Relaxed structures: RbAlPH

In RbAlPH, every Rb atom was replaced by Na or K. Each began in the structure of RbAlPH, and the atoms and the lattice relaxed within its symmetry.

RbAlPH (P63mc), relaxed in PBEsol (Quantum ESPRESSO):
{"group": "P6_3mc", "cell": {"a": 3.955, "c": 12.572}, "sites": [["Al", "2a", 0, 0, 0.2421], ["H", "2a", 0, 0, 0.1094], ["P", "2b", "1/3", "2/3", 0.3], ["Rb", "2b", "1/3", "2/3", 0.9996]]}

RbAlPH (P63mc), relaxed in WC (GPAW):
{"group": "P6_3mc", "cell": {"a": 3.958, "c": 12.585}, "sites": [["Al", "2a", 0, 0, 0.242], ["H", "2a", 0, 0, 0.1095], ["P", "2b", "1/3", "2/3", 0.2999], ["Rb", "2b", "1/3", "2/3", 0.9997]]}

RbAlPH (P63mc), relaxed in optPBE-vdW (VASP):
{"group": "P6_3mc", "cell": {"a": 3.992, "c": 12.832}, "sites": [["Al", "2a", 0, 0, 0.2417], ["H", "2a", 0, 0, 0.1116], ["P", "2b", "1/3", "2/3", 0.299], ["Rb", "2b", "1/3", "2/3", 0.9988]]}

RbAlPH (P63mc), relaxed in AM05 (SIESTA):
{"group": "P6_3mc", "cell": {"a": 3.986, "c": 12.666}, "sites": [["Al", "2a", 0, 0, 0.2422], ["H", "2a", 0, 0, 0.1092], ["P", "2b", "1/3", "2/3", 0.2995], ["Rb", "2b", "1/3", "2/3", 0.0002]]}

NaAlPH (P63mc), relaxed in PBEsol (Quantum ESPRESSO):
{"group": "P6_3mc", "cell": {"a": 3.846, "c": 10.737}, "sites": [["Al", "2a", 0, 0, 0.2427], ["H", "2a", 0, 0, 0.0865], ["Na", "2b", "1/3", "2/3", 0.0058], ["P", "2b", "1/3", "2/3", 0.3161]]}

NaAlPH (P63mc), relaxed in WC (GPAW):
{"group": "P6_3mc", "cell": {"a": 3.85, "c": 10.749}, "sites": [["Al", "2a", 0, 0, 0.2426], ["H", "2a", 0, 0, 0.0867], ["Na", "2b", "1/3", "2/3", 0.0058], ["P", "2b", "1/3", "2/3", 0.316]]}

NaAlPH (P63mc), relaxed in optPBE-vdW (VASP):
{"group": "P6_3mc", "cell": {"a": 3.874, "c": 10.851}, "sites": [["Al", "2a", 0, 0, 0.2422], ["H", "2a", 0, 0, 0.088], ["Na", "2b", "1/3", "2/3", 0.0053], ["P", "2b", "1/3", "2/3", 0.3155]]}

NaAlPH (P63mc), relaxed in r2SCAN (VASP):
{"group": "P6_3mc", "cell": {"a": 3.851, "c": 10.739}, "sites": [["Al", "2a", 0, 0, 0.2431], ["H", "2a", 0, 0, 0.0885], ["Na", "2b", "1/3", "2/3", 0.0043], ["P", "2b", "1/3", "2/3", 0.3152]]}

NaAlPH (P63mc), relaxed in AM05 (SIESTA):
{"group": "P6_3mc", "cell": {"a": 3.866, "c": 10.83}, "sites": [["Al", "2a", 0, 0, 0.2426], ["H", "2a", 0, 0, 0.0868], ["Na", "2b", "1/3", "2/3", 0.006], ["P", "2b", "1/3", "2/3", 0.3157]]}

KAlPH (P63mc), relaxed in WC (GPAW):
{"group": "P6_3mc", "cell": {"a": 3.927, "c": 11.971}, "sites": [["Al", "2a", 0, 0, 0.2422], ["H", "2a", 0, 0, 0.1027], ["K", "2b", "1/3", "2/3", 0.0018], ["P", "2b", "1/3", "2/3", 0.3044]]}

KAlPH (P63mc), relaxed in optPBE-vdW (VASP):
{"group": "P6_3mc", "cell": {"a": 3.959, "c": 12.168}, "sites": [["Al", "2a", 0, 0, 0.242], ["H", "2a", 0, 0, 0.1045], ["K", "2b", "1/3", "2/3", 0.001], ["P", "2b", "1/3", "2/3", 0.3036]]}

KAlPH (P63mc), relaxed in r2SCAN (VASP):
{"group": "P6_3mc", "cell": {"a": 3.935, "c": 12.081}, "sites": [["Al", "2a", 0, 0, 0.2423], ["H", "2a", 0, 0, 0.1049], ["K", "2b", "1/3", "2/3", 0.0014], ["P", "2b", "1/3", "2/3", 0.3024]]}

KAlPH (P63mc), relaxed in AM05 (SIESTA):
{"group": "P6_3mc", "cell": {"a": 3.948, "c": 12.051}, "sites": [["Al", "2a", 0, 0, 0.2423], ["H", "2a", 0, 0, 0.1024], ["K", "2b", "1/3", "2/3", 0.0021], ["P", "2b", "1/3", "2/3", 0.3042]]}

KAlPH (P63mc), held on the lattice of RbAlPH, relaxed in PBEsol (Quantum ESPRESSO):
{"group": "P6_3mc", "cell": {"a": 3.955, "c": 12.572}, "sites": [["Al", "2a", 0, 0, 0.2423], ["H", "2a", 0, 0, 0.1077], ["K", "2b", "1/3", "2/3", 0.9986], ["P", "2b", "1/3", "2/3", 0.3025]]}

KAlPH (P63mc), held on the lattice of RbAlPH, relaxed in WC (GPAW):
{"group": "P6_3mc", "cell": {"a": 3.959, "c": 12.585}, "sites": [["Al", "2a", 0, 0, 0.2422], ["H", "2a", 0, 0, 0.1079], ["K", "2b", "1/3", "2/3", 0.9987], ["P", "2b", "1/3", "2/3", 0.3023]]}

KAlPH (P63mc), held on the lattice of RbAlPH, relaxed in optPBE-vdW (VASP):
{"group": "P6_3mc", "cell": {"a": 3.992, "c": 12.831}, "sites": [["Al", "2a", 0, 0, 0.242], ["H", "2a", 0, 0, 0.1098], ["K", "2b", "1/3", "2/3", 0.9976], ["P", "2b", "1/3", "2/3", 0.3017]]}

KAlPH (P63mc), held on the lattice of RbAlPH, relaxed in r2SCAN (VASP):
{"group": "P6_3mc", "cell": {"a": 3.965, "c": 12.762}, "sites": [["Al", "2a", 0, 0, 0.2423], ["H", "2a", 0, 0, 0.1104], ["K", "2b", "1/3", "2/3", 0.998], ["P", "2b", "1/3", "2/3", 0.3004]]}

KAlPH (P63mc), held on the lattice of RbAlPH, relaxed in AM05 (SIESTA):
{"group": "P6_3mc", "cell": {"a": 3.986, "c": 12.667}, "sites": [["Al", "2a", 0, 0, 0.2424], ["H", "2a", 0, 0, 0.1075], ["K", "2b", "1/3", "2/3", 0.9992], ["P", "2b", "1/3", "2/3", 0.302]]}
